Relaxed structures from a DFT study of Al substituting for Ir at the Σ3 (111)[1-10] symmetric tilt grain boundary in CsCl-type IrAl

They can include metastable forms and reference structures, such as a clean host or a free molecule. Learned potentials proposed many of the starting structures, and made any amorphous part.

A periodic cell (65 Al and 63 Ir atoms), relaxed in r2SCAN with the first 20 atoms held:
128
Lattice="8.4672 0 0 4.2336 7.3328 0 0 0 28.9184" pbc="T T T"
Al 3.175 0.611 0
Al 7.409 0.611 0
Al 5.292 4.277 0
Al 9.526 4.277 0
Ir 3.175 3.055 1.289
Ir 7.409 3.055 1.289
Ir 5.292 6.722 1.289
Ir 9.526 6.722 1.289
Al 1.058 1.833 1.959
Al 5.292 1.833 1.959
Al 3.175 5.5 1.959
Al 7.409 5.5 1.959
Al 1.058 1.833 26.959
Al 5.292 1.833 26.959
Al 3.175 5.5 26.959
Al 7.409 5.5 26.959
Ir 3.175 3.055 27.63
Ir 7.409 3.055 27.63
Ir 5.292 6.722 27.63
Ir 9.526 6.722 27.63
Ir 3.175 0.611 2.97
Ir 7.408 0.61 2.973
Ir 5.291 4.277 2.972
Ir 9.526 4.277 2.973
Al 3.176 3.056 3.788
Al 7.409 3.055 3.782
Al 5.292 6.722 3.788
Al 9.526 6.722 3.788
Ir 1.059 1.833 4.665
Ir 5.292 1.833 4.665
Ir 3.175 5.499 4.668
Ir 7.409 5.499 4.665
Al 3.176 0.611 5.486
Al 7.41 0.608 5.495
Al 5.29 4.279 5.495
Al 9.529 4.279 5.495
Ir 3.176 3.058 6.389
Ir 7.41 3.055 6.375
Ir 5.291 6.721 6.389
Ir 9.529 6.721 6.389
Al 1.06 1.833 7.227
Al 5.294 1.834 7.228
Al 3.177 5.5 7.238
Al 7.41 5.5 7.227
Ir 3.177 0.611 8.071
Ir 7.41 0.611 8.098
Ir 5.293 4.278 8.098
Ir 9.528 4.278 8.098
Al 7.411 3.056 8.941
Al 3.177 3.057 8.997
Al 5.293 6.722 8.997
Al 9.528 6.722 8.998
Ir 1.066 1.831 9.802
Ir 5.288 1.83 9.802
Ir 3.177 5.5 9.836
Ir 7.411 5.507 9.802
Al 3.178 0.612 10.605
Al 7.411 0.575 10.691
Al 5.263 4.297 10.691
Al 9.559 4.296 10.691
Ir 7.41 3.055 11.428
Ir 3.177 2.942 11.608
Ir 5.394 6.78 11.61
Ir 9.429 6.78 11.608
Al 5.41 1.901 12.431
Al 9.411 1.901 12.431
Al 7.411 5.365 12.431
Al 3.177 5.5 12.505
Al 3.179 0.612 13.218
Ir 7.411 0.621 13.173
Ir 5.302 4.273 13.173
Ir 9.519 4.273 13.174
Al 7.415 3.059 14.523
Al 3.18 3.165 14.556
Al 5.203 6.671 14.555
Al 9.623 6.671 14.556
Ir 3.178 0.614 15.623
Ir 7.413 0.615 15.775
Ir 5.296 4.28 15.775
Ir 9.529 4.28 15.775
Al 1.076 1.828 16.387
Al 5.281 1.828 16.387
Al 3.179 5.503 16.446
Al 7.412 5.519 16.387
Ir 3.179 3.051 17.415
Ir 7.412 3.058 17.419
Ir 5.302 6.729 17.416
Ir 9.523 6.728 17.415
Al 3.179 0.614 18.204
Al 7.412 0.621 18.254
Al 5.301 4.277 18.254
Al 9.523 4.277 18.254
Ir 1.067 1.833 19.113
Ir 5.289 1.832 19.113
Ir 3.179 5.502 19.12
Ir 7.412 5.509 19.113
Al 3.178 3.056 19.947
Al 7.412 3.058 19.942
Al 5.297 6.725 19.947
Al 9.527 6.725 19.947
Ir 3.177 0.613 20.83
Ir 7.411 0.614 20.835
Ir 5.295 4.279 20.835
Ir 9.527 4.279 20.835
Al 1.062 1.835 21.684
Al 5.293 1.835 21.683
Al 3.177 5.502 21.69
Al 7.411 5.503 21.684
Ir 3.177 3.057 22.539
Ir 7.41 3.057 22.539
Ir 5.294 6.723 22.54
Ir 9.527 6.723 22.539
Al 3.176 0.612 23.423
Al 7.41 0.613 23.427
Al 5.294 4.279 23.427
Al 9.527 4.279 23.427
Ir 1.059 1.834 24.255
Ir 5.293 1.834 24.255
Ir 3.176 5.5 24.257
Ir 7.41 5.501 24.255
Al 3.176 3.056 25.133
Al 7.41 3.056 25.132
Al 5.293 6.723 25.133
Al 9.526 6.723 25.132
Ir 3.175 0.612 25.948
Ir 7.409 0.611 25.949
Ir 5.292 4.278 25.949
Ir 9.525 4.278 25.949

A periodic cell (65 Al and 63 Ir atoms), relaxed in r2SCAN with the first 20 atoms held:
128
Lattice="8.4672 0 0 4.2336 7.3328 0 0 0 28.9184" pbc="T T T"
Al 3.175 0.611 0
Al 7.409 0.611 0
Al 5.292 4.277 0
Al 9.526 4.277 0
Ir 3.175 3.055 1.289
Ir 7.409 3.055 1.289
Ir 5.292 6.722 1.289
Ir 9.526 6.722 1.289
Al 1.058 1.833 1.959
Al 5.292 1.833 1.959
Al 3.175 5.5 1.959
Al 7.409 5.5 1.959
Al 1.058 1.833 26.959
Al 5.292 1.833 26.959
Al 3.175 5.5 26.959
Al 7.409 5.5 26.959
Ir 3.175 3.055 27.63
Ir 7.409 3.055 27.63
Ir 5.292 6.722 27.63
Ir 9.526 6.722 27.63
Ir 3.175 0.613 2.965
Ir 7.408 0.611 2.967
Ir 5.29 4.276 2.965
Ir 9.527 4.276 2.965
Al 3.175 3.055 3.788
Al 7.409 3.056 3.783
Al 5.293 6.721 3.783
Al 9.525 6.721 3.783
Ir 1.059 1.833 4.659
Ir 5.292 1.833 4.659
Ir 3.175 5.499 4.659
Ir 7.409 5.499 4.651
Al 3.175 0.612 5.487
Al 7.41 0.611 5.486
Al 5.291 4.277 5.487
Al 9.527 4.277 5.487
Ir 3.176 3.055 6.382
Ir 7.409 3.064 6.369
Ir 5.3 6.717 6.369
Ir 9.519 6.717 6.369
Al 5.296 1.831 7.23
Al 9.524 1.831 7.229
Al 7.41 5.499 7.221
Al 11.643 5.503 7.229
Ir 3.176 0.616 8.081
Ir 7.41 0.611 8.058
Ir 5.288 4.274 8.08
Ir 9.531 4.274 8.081
Al 7.41 3.044 8.953
Al 3.177 3.056 9.016
Al 5.284 6.727 8.953
Al 9.536 6.727 8.953
Ir 1.074 1.842 9.809
Ir 5.279 1.841 9.808
Ir 3.177 5.484 9.808
Ir 7.409 5.499 9.783
Al 3.177 0.609 10.648
Al 5.293 4.277 10.648
Al 9.526 4.279 10.649
Al 7.41 0.611 10.658
Ir 7.41 3.059 11.48
Ir 5.296 6.72 11.48
Ir 9.524 6.72 11.48
Al 3.175 3.054 11.888
Al 5.375 1.784 12.524
Al 9.444 1.785 12.527
Al 7.41 5.499 12.472
Al 11.642 5.593 12.524
Ir 3.175 0.662 13.124
Ir 5.248 4.25 13.125
Ir 9.571 4.25 13.124
Ir 7.41 0.61 13.189
Al 7.417 3.08 14.514
Al 5.318 6.717 14.514
Al 9.512 6.715 14.516
Al 3.179 3.059 14.679
Ir 5.299 4.283 15.748
Ir 3.18 0.615 15.751
Ir 7.413 0.615 15.765
Ir 9.53 4.282 15.751
Al 1.061 1.836 16.431
Al 5.298 1.836 16.433
Al 3.18 5.506 16.433
Al 7.414 5.504 16.387
Ir 3.18 3.059 17.44
Ir 7.414 3.062 17.43
Ir 5.299 6.725 17.43
Ir 9.528 6.724 17.431
Al 3.18 0.613 18.247
Al 5.297 4.282 18.246
Al 9.529 4.282 18.247
Al 7.413 0.615 18.256
Ir 1.062 1.837 19.127
Ir 5.296 1.837 19.127
Ir 3.179 5.503 19.127
Ir 7.412 5.503 19.121
Al 3.179 3.059 19.962
Al 7.412 3.059 19.955
Al 5.296 6.725 19.955
Al 9.529 6.725 19.955
Ir 3.178 0.614 20.841
Ir 7.412 0.614 20.843
Ir 5.295 4.28 20.841
Ir 9.529 4.28 20.841
Al 1.061 1.835 21.694
Al 5.296 1.835 21.694
Al 3.178 5.503 21.694
Al 7.412 5.502 21.69
Ir 3.178 3.058 22.546
Ir 7.411 3.058 22.545
Ir 5.295 6.724 22.545
Ir 9.528 6.724 22.545
Al 3.177 0.613 23.431
Al 7.411 0.613 23.431
Al 5.294 4.28 23.431
Al 9.527 4.279 23.431
Ir 1.06 1.835 24.26
Ir 5.294 1.835 24.26
Ir 3.177 5.501 24.26
Ir 7.41 5.501 24.26
Al 3.177 3.057 25.136
Al 7.41 3.057 25.136
Al 5.294 6.723 25.136
Al 9.527 6.723 25.135
Ir 3.176 0.612 25.952
Ir 7.409 0.612 25.951
Ir 5.293 4.278 25.952
Ir 9.526 4.278 25.952

A periodic cell (64 Al and 64 Ir atoms), relaxed in r2SCAN with the first 20 atoms held:
128
Lattice="8.4672 0 0 4.2336 7.3328 0 0 0 28.9184" pbc="T T T"
Al 3.175 0.611 0
Al 7.409 0.611 0
Al 5.292 4.277 0
Al 9.526 4.277 0
Ir 3.175 3.055 1.289
Ir 7.409 3.055 1.289
Ir 5.292 6.722 1.289
Ir 9.526 6.722 1.289
Al 1.058 1.833 1.959
Al 5.292 1.833 1.959
Al 3.175 5.5 1.959
Al 7.409 5.5 1.959
Al 1.058 1.833 26.959
Al 5.292 1.833 26.959
Al 3.175 5.5 26.959
Al 7.409 5.5 26.959
Ir 3.175 3.055 27.63
Ir 7.409 3.055 27.63
Ir 5.292 6.722 27.63
Ir 9.526 6.722 27.63
Ir 3.176 0.612 2.969
Ir 7.409 0.612 2.969
Ir 5.293 4.279 2.969
Ir 9.526 4.278 2.969
Al 3.177 3.057 3.785
Al 7.41 3.057 3.785
Al 5.294 6.724 3.785
Al 9.527 6.724 3.785
Ir 1.061 1.836 4.661
Ir 5.294 1.836 4.661
Ir 3.177 5.502 4.661
Ir 7.411 5.502 4.661
Al 3.178 0.614 5.49
Al 7.412 0.614 5.491
Al 5.295 4.28 5.49
Al 9.528 4.28 5.49
Ir 3.179 3.059 6.377
Ir 7.412 3.059 6.377
Ir 5.296 6.725 6.377
Ir 9.529 6.725 6.377
Al 1.063 1.837 7.229
Al 5.296 1.837 7.229
Al 3.18 5.504 7.229
Al 7.413 5.504 7.229
Ir 3.18 0.616 8.082
Ir 7.414 0.616 8.082
Ir 5.297 4.282 8.082
Ir 9.53 4.282 8.082
Al 3.181 3.061 8.968
Al 7.414 3.061 8.968
Al 5.298 6.727 8.968
Al 9.531 6.727 8.968
Ir 1.065 1.839 9.797
Ir 5.298 1.839 9.797
Ir 3.181 5.505 9.797
Ir 7.415 5.505 9.797
Al 3.182 0.617 10.674
Al 7.415 0.617 10.674
Al 5.298 4.283 10.674
Al 9.532 4.283 10.674
Ir 3.183 3.062 11.489
Ir 7.416 3.061 11.489
Ir 5.299 6.728 11.489
Ir 9.533 6.728 11.49
Al 1.065 1.839 12.499
Al 5.298 1.838 12.499
Al 3.182 5.505 12.5
Al 7.416 5.505 12.499
Ir 3.183 0.617 13.169
Ir 7.417 0.618 13.169
Ir 5.301 4.283 13.169
Ir 9.533 4.283 13.169
Al 3.188 3.062 14.457
Al 7.421 3.063 14.464
Al 5.304 6.729 14.458
Al 9.538 6.729 14.457
Ir 3.181 0.613 15.749
Ir 7.415 0.612 15.749
Ir 5.297 4.28 15.749
Ir 9.533 4.28 15.749
Al 1.063 1.835 16.419
Al 5.297 1.835 16.419
Al 3.18 5.501 16.421
Al 7.413 5.5 16.419
Ir 3.18 3.056 17.43
Ir 7.413 3.056 17.428
Ir 5.296 6.723 17.43
Ir 9.53 6.723 17.43
Al 3.179 0.611 18.245
Al 7.412 0.611 18.245
Al 5.295 4.278 18.245
Al 9.529 4.278 18.245
Ir 1.062 1.833 19.122
Ir 5.295 1.833 19.122
Ir 3.178 5.5 19.122
Ir 7.412 5.5 19.122
Al 3.178 3.055 19.951
Al 7.412 3.055 19.951
Al 5.295 6.722 19.951
Al 9.528 6.722 19.951
Ir 3.178 0.611 20.837
Ir 7.411 0.611 20.837
Ir 5.294 4.277 20.837
Ir 9.528 4.277 20.837
Al 1.06 1.833 21.689
Al 5.294 1.833 21.689
Al 3.177 5.499 21.69
Al 7.411 5.499 21.689
Ir 3.177 3.055 22.542
Ir 7.41 3.055 22.542
Ir 5.293 6.721 22.542
Ir 9.527 6.721 22.542
Al 3.176 0.611 23.428
Al 7.41 0.611 23.428
Al 5.293 4.277 23.428
Al 9.527 4.277 23.428
Ir 1.059 1.833 24.258
Ir 5.293 1.833 24.258
Ir 3.176 5.499 24.258
Ir 7.409 5.499 24.258
Al 3.176 3.055 25.134
Al 7.409 3.055 25.134
Al 5.293 6.721 25.134
Al 9.526 6.721 25.134
Ir 3.175 0.611 25.95
Ir 7.409 0.611 25.95
Ir 9.525 4.277 25.95
Ir 5.292 4.277 25.95

A slab (64 Al and 64 Ir atoms), relaxed in r2SCAN with the first 20 atoms held:
128
Lattice="8.4672 0 0 4.2336 7.3328 0 0 0 40.12" pbc="T T F"
Al 5.289 1.839 17.598
Al 9.523 1.839 17.598
Al 7.406 5.506 17.598
Al 11.639 5.506 17.598
Ir 3.172 3.061 18.259
Ir 7.406 3.061 18.259
Ir 5.289 6.728 18.259
Ir 9.523 6.728 18.259
Al 3.172 0.617 19.563
Al 7.406 0.617 19.563
Al 5.289 4.283 19.563
Al 9.523 4.283 19.563
Ir 3.172 3.061 20.841
Ir 7.406 3.061 20.841
Ir 5.289 6.728 20.841
Ir 9.523 6.728 20.841
Al 5.289 1.839 21.519
Al 9.523 1.839 21.519
Al 7.406 5.506 21.519
Al 11.639 5.506 21.519
Ir 3.173 0.617 6.495
Ir 7.407 0.618 6.494
Ir 5.29 4.283 6.494
Ir 9.523 4.284 6.494
Al 5.29 1.838 7.07
Al 9.523 1.839 7.07
Al 7.406 5.505 7.07
Al 11.64 5.505 7.069
Ir 3.173 3.061 8.055
Ir 7.406 3.06 8.056
Ir 5.289 6.727 8.055
Ir 9.523 6.727 8.055
Al 3.172 0.616 8.882
Al 7.406 0.616 8.882
Al 5.289 4.282 8.882
Al 9.523 4.282 8.882
Ir 5.289 1.838 9.762
Ir 9.523 1.838 9.762
Ir 7.406 5.505 9.762
Ir 11.639 5.505 9.762
Al 3.172 3.06 10.568
Al 7.406 3.06 10.568
Al 5.289 6.726 10.568
Al 9.523 6.726 10.568
Ir 3.172 0.616 11.48
Ir 7.406 0.616 11.48
Ir 5.289 4.282 11.48
Ir 9.523 4.282 11.48
Al 5.289 1.838 12.322
Al 9.522 1.838 12.322
Al 7.406 5.504 12.322
Al 11.639 5.504 12.322
Ir 3.172 3.06 13.176
Ir 7.406 3.06 13.176
Ir 5.289 6.726 13.176
Ir 9.523 6.726 13.176
Al 3.172 0.616 14.061
Al 7.406 0.616 14.061
Al 5.289 4.282 14.061
Al 9.523 4.282 14.061
Ir 5.289 1.838 14.891
Ir 9.522 1.839 14.89
Ir 7.406 5.505 14.891
Ir 11.639 5.505 14.891
Al 3.172 3.061 15.764
Al 7.406 3.061 15.764
Al 5.289 6.727 15.764
Al 9.523 6.727 15.764
Ir 3.172 0.617 16.582
Ir 7.406 0.617 16.582
Ir 5.289 4.284 16.582
Ir 9.523 4.284 16.582
Ir 3.172 0.616 22.521
Ir 7.406 0.616 22.522
Ir 5.289 4.283 22.521
Ir 9.523 4.282 22.522
Al 3.172 3.059 23.339
Al 7.406 3.059 23.339
Al 5.289 6.725 23.339
Al 9.523 6.725 23.339
Ir 5.289 1.837 24.214
Ir 9.523 1.837 24.214
Ir 7.406 5.503 24.214
Ir 11.639 5.503 24.214
Al 3.172 0.614 25.048
Al 7.406 0.614 25.048
Al 5.289 4.28 25.048
Al 9.523 4.28 25.048
Ir 3.172 3.058 25.925
Ir 7.406 3.058 25.925
Ir 5.289 6.724 25.925
Ir 9.523 6.724 25.925
Al 5.289 1.835 26.792
Al 9.523 1.835 26.792
Al 7.406 5.501 26.792
Al 11.639 5.501 26.792
Ir 3.172 0.612 27.633
Ir 7.406 0.612 27.633
Ir 5.289 4.278 27.633
Ir 9.523 4.278 27.633
Al 3.172 3.056 28.51
Al 7.406 3.056 28.51
Al 5.289 6.722 28.51
Al 9.523 6.722 28.51
Ir 5.289 1.833 29.348
Ir 9.523 1.833 29.348
Ir 7.406 5.499 29.347
Ir 11.639 5.499 29.348
Al 3.172 0.611 30.26
Al 7.406 0.611 30.261
Al 5.289 4.278 30.261
Al 9.523 4.278 30.261
Ir 3.172 3.055 31.019
Ir 7.406 3.055 31.019
Ir 5.289 6.722 31.019
Ir 9.523 6.721 31.018
Al 5.289 1.835 32.158
Al 9.522 1.835 32.159
Al 7.406 5.501 32.158
Al 11.639 5.501 32.16
Ir 3.172 0.613 32.749
Ir 7.406 0.613 32.75
Ir 5.289 4.279 32.75
Ir 9.522 4.279 32.749
Al 3.172 3.053 33.625
Al 7.405 3.053 33.624
Al 5.289 6.72 33.625
Al 9.522 6.721 33.624

A slab (65 Al and 63 Ir atoms), relaxed in r2SCAN with the first 20 atoms held:
128
Lattice="8.4672 0 0 4.2336 7.3328 0 0 0 40.12" pbc="T T F"
Al 5.289 1.839 17.598
Al 9.523 1.839 17.598
Al 7.406 5.506 17.598
Al 11.639 5.506 17.598
Ir 3.172 3.061 18.259
Ir 7.406 3.061 18.259
Ir 5.289 6.728 18.259
Ir 9.523 6.728 18.259
Al 3.172 0.617 19.563
Al 7.406 0.617 19.563
Al 5.289 4.283 19.563
Al 9.523 4.283 19.563
Ir 3.172 3.061 20.841
Ir 7.406 3.061 20.841
Ir 5.289 6.728 20.841
Ir 9.523 6.728 20.841
Al 5.289 1.839 21.519
Al 9.523 1.839 21.519
Al 7.406 5.506 21.519
Al 11.639 5.506 21.519
Al 3.172 3.065 5.966
Ir 7.405 0.619 6.515
Ir 3.172 0.655 6.461
Ir 5.26 4.266 6.461
Ir 9.551 4.266 6.461
Al 5.303 1.831 7.134
Al 9.507 1.83 7.134
Al 7.405 5.508 7.135
Al 11.639 5.523 7.131
Ir 7.405 3.09 8.043
Ir 5.312 6.714 8.043
Ir 9.499 6.714 8.043
Al 7.405 0.617 8.911
Al 3.172 0.737 8.854
Al 5.183 4.223 8.854
Al 9.628 4.223 8.854
Ir 5.298 1.834 9.779
Ir 9.513 1.834 9.779
Ir 7.405 5.506 9.756
Ir 11.639 5.516 9.778
Al 3.172 3.061 10.461
Al 7.405 3.07 10.571
Al 5.296 6.724 10.57
Al 9.515 6.724 10.57
Ir 3.172 0.624 11.472
Ir 7.406 0.617 11.522
Ir 5.284 4.281 11.472
Ir 9.528 4.281 11.472
Al 5.293 1.837 12.328
Al 9.519 1.837 12.328
Al 7.406 5.506 12.312
Al 11.639 5.51 12.327
Ir 3.172 3.061 13.164
Ir 7.406 3.074 13.185
Ir 5.3 6.722 13.185
Ir 9.511 6.722 13.185
Al 3.172 0.618 14.057
Al 7.406 0.617 14.066
Al 5.288 4.283 14.057
Al 9.524 4.283 14.057
Ir 5.289 1.84 14.895
Ir 9.523 1.84 14.894
Ir 7.406 5.506 14.9
Ir 11.639 5.506 14.894
Al 3.172 3.062 15.755
Al 7.406 3.064 15.763
Al 5.291 6.726 15.763
Al 9.52 6.726 15.763
Ir 3.172 0.62 16.586
Ir 7.406 0.618 16.585
Ir 5.287 4.283 16.586
Ir 9.524 4.283 16.586
Ir 3.172 0.617 22.522
Ir 7.406 0.617 22.522
Ir 5.289 4.283 22.522
Ir 9.523 4.283 22.522
Al 3.172 3.06 23.339
Al 7.406 3.06 23.339
Al 5.289 6.726 23.339
Al 9.523 6.726 23.339
Ir 5.289 1.838 24.214
Ir 9.523 1.838 24.214
Ir 7.406 5.504 24.214
Ir 11.639 5.504 24.214
Al 3.172 0.615 25.048
Al 7.406 0.615 25.048
Al 5.289 4.281 25.048
Al 9.523 4.281 25.048
Ir 3.172 3.058 25.925
Ir 7.406 3.058 25.925
Ir 5.289 6.725 25.925
Ir 9.523 6.725 25.925
Al 5.289 1.836 26.792
Al 9.523 1.836 26.792
Al 7.406 5.502 26.792
Al 11.639 5.502 26.792
Ir 3.172 0.613 27.633
Ir 7.406 0.613 27.633
Ir 5.289 4.279 27.633
Ir 9.523 4.279 27.633
Al 3.172 3.057 28.51
Al 7.406 3.057 28.51
Al 5.289 6.723 28.51
Al 9.523 6.723 28.51
Ir 5.289 1.833 29.348
Ir 9.523 1.833 29.348
Ir 7.406 5.5 29.348
Ir 11.639 5.5 29.348
Al 3.172 0.612 30.261
Al 7.406 0.612 30.261
Al 5.289 4.279 30.261
Al 9.523 4.279 30.261
Ir 3.172 3.056 31.019
Ir 7.406 3.056 31.019
Ir 5.289 6.722 31.019
Ir 9.523 6.722 31.019
Al 5.289 1.835 32.159
Al 9.523 1.835 32.159
Al 7.406 5.502 32.159
Al 11.639 5.502 32.159
Ir 3.172 0.614 32.749
Ir 7.406 0.614 32.749
Ir 5.289 4.28 32.749
Ir 9.523 4.28 32.749
Al 3.172 3.054 33.624
Al 7.406 3.054 33.624
Al 5.289 6.721 33.625
Al 9.523 6.721 33.625

A slab (65 Al and 63 Ir atoms), relaxed in r2SCAN with the first 20 atoms held:
128
Lattice="8.4672 0 0 4.2336 7.3328 0 0 0 40.12" pbc="T T F"
Al 5.289 1.839 17.598
Al 9.523 1.839 17.598
Al 7.406 5.506 17.598
Al 11.639 5.506 17.598
Ir 3.172 3.061 18.259
Ir 7.406 3.061 18.259
Ir 5.289 6.728 18.259
Ir 9.523 6.728 18.259
Al 3.172 0.617 19.563
Al 7.406 0.617 19.563
Al 5.289 4.283 19.563
Al 9.523 4.283 19.563
Ir 3.172 3.061 20.841
Ir 7.406 3.061 20.841
Ir 5.289 6.728 20.841
Ir 9.523 6.728 20.841
Al 5.289 1.839 21.519
Al 9.523 1.839 21.519
Al 7.406 5.506 21.519
Al 11.639 5.506 21.519
Ir 7.406 0.645 6.526
Ir 5.314 4.269 6.528
Ir 9.497 4.269 6.528
Al 11.639 5.504 7.027
Al 1.082 1.822 7.106
Al 5.262 1.822 7.106
Al 7.406 5.537 7.104
Ir 3.172 3.034 8.039
Ir 5.31 6.739 8.04
Ir 9.501 6.739 8.04
Ir 7.406 3.06 8.084
Al 3.172 0.615 8.682
Al 7.406 0.615 8.904
Al 5.289 4.282 8.905
Al 9.523 4.282 8.904
Ir 1.066 1.831 9.768
Ir 5.278 1.831 9.768
Ir 7.406 5.517 9.767
Ir 11.639 5.503 9.801
Al 3.172 3.053 10.561
Al 7.406 3.059 10.574
Al 5.295 6.729 10.562
Al 9.517 6.729 10.562
Ir 3.172 0.616 11.466
Ir 7.406 0.621 11.49
Ir 5.294 4.278 11.49
Ir 9.517 4.278 11.489
Al 1.059 1.835 12.321
Al 5.285 1.835 12.321
Al 7.406 5.508 12.321
Al 11.639 5.504 12.331
Ir 3.172 3.061 13.177
Ir 7.406 3.059 13.188
Ir 5.287 6.725 13.177
Ir 9.524 6.725 13.177
Al 3.172 0.616 14.048
Al 7.406 0.617 14.064
Al 5.29 4.281 14.065
Al 9.521 4.281 14.064
Ir 5.288 1.837 14.894
Ir 9.524 1.837 14.894
Ir 7.406 5.506 14.894
Ir 11.639 5.505 14.896
Al 3.172 3.059 15.763
Al 7.406 3.06 15.765
Al 5.29 6.727 15.763
Al 9.522 6.727 15.763
Ir 3.172 0.617 16.582
Ir 7.406 0.617 16.586
Ir 5.289 4.283 16.586
Ir 9.523 4.283 16.586
Ir 3.173 0.618 22.526
Ir 7.406 0.618 22.523
Ir 5.289 4.284 22.526
Ir 9.523 4.284 22.526
Al 3.173 3.061 23.339
Al 7.406 3.059 23.337
Al 5.288 6.728 23.337
Al 9.525 6.728 23.337
Ir 5.29 1.839 24.221
Ir 9.523 1.839 24.221
Ir 7.406 5.505 24.213
Ir 11.64 5.505 24.221
Al 3.173 0.619 25.049
Al 7.407 0.616 25.042
Al 5.288 4.282 25.049
Al 9.525 4.282 25.049
Ir 3.173 3.06 25.936
Ir 7.407 3.056 25.933
Ir 5.286 6.729 25.933
Ir 9.527 6.729 25.933
Al 5.285 1.841 26.794
Al 9.528 1.841 26.794
Al 7.407 5.504 26.751
Al 11.64 5.499 26.793
Ir 3.173 0.618 27.646
Ir 7.407 0.615 27.645
Ir 5.288 4.281 27.646
Ir 9.525 4.281 27.646
Al 3.173 3.059 28.518
Al 7.407 3.053 28.509
Al 5.285 6.729 28.509
Al 9.529 6.729 28.509
Ir 7.407 5.504 29.295
Ir 1.068 1.844 29.379
Ir 5.279 1.844 29.379
Ir 3.173 5.491 29.379
Al 7.407 0.616 30.227
Al 3.173 0.622 30.287
Al 5.286 4.279 30.286
Al 9.528 4.279 30.286
Ir 7.407 3.047 31.044
Ir 5.28 6.732 31.044
Ir 9.534 6.732 31.044
Ir 3.174 3.06 31.101
Al 7.407 5.505 31.744
Al 1.08 1.852 32.167
Al 5.267 1.852 32.167
Al 3.174 5.478 32.167
Ir 7.407 0.616 32.723
Ir 3.173 0.515 32.86
Ir 5.379 4.333 32.857
Ir 9.436 4.333 32.857
Al 7.407 2.894 33.636
Al 3.174 3.057 33.634
Al 5.146 6.808 33.635
Al 9.668 6.808 33.635
Al 7.407 5.505 34.237

A slab (65 Al and 63 Ir atoms), relaxed in r2SCAN with the first 20 atoms held:
128
Lattice="8.4672 0 0 4.2336 7.3328 0 0 0 40.12" pbc="T T F"
Al 5.289 1.839 17.598
Al 9.523 1.839 17.598
Al 7.406 5.506 17.598
Al 11.639 5.506 17.598
Ir 3.172 3.061 18.259
Ir 7.406 3.061 18.259
Ir 5.289 6.728 18.259
Ir 9.523 6.728 18.259
Al 3.172 0.617 19.563
Al 7.406 0.617 19.563
Al 5.289 4.283 19.563
Al 9.523 4.283 19.563
Ir 3.172 3.061 20.841
Ir 7.406 3.061 20.841
Ir 5.289 6.728 20.841
Ir 9.523 6.728 20.841
Al 5.289 1.839 21.519
Al 9.523 1.839 21.519
Al 7.406 5.506 21.519
Al 11.639 5.506 21.519
Ir 7.406 0.587 6.489
Ir 5.264 4.297 6.491
Ir 9.549 4.297 6.491
Al 3.172 0.616 6.577
Al 5.421 1.914 7.085
Al 9.39 1.914 7.085
Al 7.406 5.351 7.083
Al 11.64 5.504 7.061
Ir 3.172 2.895 7.926
Ir 5.431 6.809 7.926
Ir 9.381 6.808 7.926
Ir 7.406 3.06 8.095
Al 7.406 0.579 8.863
Al 5.257 4.3 8.863
Al 9.555 4.3 8.863
Al 3.172 0.616 9.061
Ir 11.639 5.504 9.728
Ir 5.295 1.841 9.756
Ir 9.517 1.841 9.756
Ir 7.406 5.498 9.755
Al 3.172 3.063 10.533
Al 5.287 6.725 10.534
Al 9.525 6.725 10.534
Al 7.406 3.06 10.595
Ir 3.172 0.616 11.519
Ir 7.406 0.613 11.465
Ir 5.287 4.284 11.465
Ir 9.525 4.284 11.465
Al 5.294 1.841 12.323
Al 9.518 1.841 12.323
Al 7.406 5.499 12.322
Al 11.64 5.505 12.318
Ir 3.172 3.063 13.169
Ir 7.406 3.061 13.181
Ir 5.287 6.726 13.169
Ir 9.525 6.726 13.169
Al 3.172 0.617 14.08
Al 7.406 0.614 14.057
Al 5.286 4.285 14.057
Al 9.526 4.285 14.057
Ir 5.29 1.84 14.89
Ir 9.522 1.84 14.89
Ir 7.406 5.505 14.89
Ir 11.64 5.506 14.886
Al 3.172 3.062 15.762
Al 7.406 3.061 15.768
Al 5.288 6.727 15.762
Al 9.524 6.727 15.762
Ir 3.172 0.618 16.587
Ir 7.406 0.617 16.579
Ir 5.288 4.284 16.579
Ir 9.523 4.284 16.579
Ir 3.172 0.617 22.522
Ir 7.406 0.617 22.522
Ir 5.289 4.283 22.521
Ir 9.523 4.283 22.521
Al 3.172 3.06 23.339
Al 7.406 3.059 23.339
Al 5.289 6.726 23.339
Al 9.523 6.726 23.339
Ir 5.289 1.838 24.214
Ir 9.523 1.838 24.214
Ir 7.406 5.504 24.214
Ir 11.639 5.504 24.214
Al 3.172 0.615 25.048
Al 7.406 0.615 25.048
Al 5.289 4.281 25.048
Al 9.523 4.281 25.048
Ir 3.172 3.059 25.925
Ir 7.406 3.059 25.925
Ir 5.289 6.725 25.925
Ir 9.523 6.725 25.925
Al 5.289 1.836 26.792
Al 9.523 1.836 26.792
Al 7.406 5.502 26.792
Al 11.639 5.502 26.792
Ir 3.172 0.613 27.633
Ir 7.406 0.613 27.633
Ir 5.289 4.279 27.633
Ir 9.523 4.279 27.633
Al 3.172 3.057 28.511
Al 7.406 3.057 28.51
Al 5.289 6.723 28.511
Al 9.523 6.723 28.511
Ir 5.289 1.834 29.348
Ir 9.523 1.834 29.348
Ir 7.406 5.5 29.348
Ir 11.64 5.5 29.348
Al 3.172 0.612 30.261
Al 7.406 0.612 30.261
Al 5.289 4.279 30.261
Al 9.523 4.279 30.261
Ir 3.172 3.056 31.019
Ir 7.406 3.056 31.019
Ir 5.289 6.722 31.019
Ir 9.523 6.722 31.019
Al 5.289 1.835 32.159
Al 9.523 1.835 32.159
Al 7.406 5.502 32.159
Al 11.64 5.502 32.16
Ir 3.172 0.614 32.749
Ir 7.406 0.614 32.75
Ir 5.289 4.28 32.75
Ir 9.523 4.28 32.75
Al 3.172 3.054 33.625
Al 7.406 3.055 33.624
Al 5.289 6.721 33.625
Al 9.523 6.721 33.625
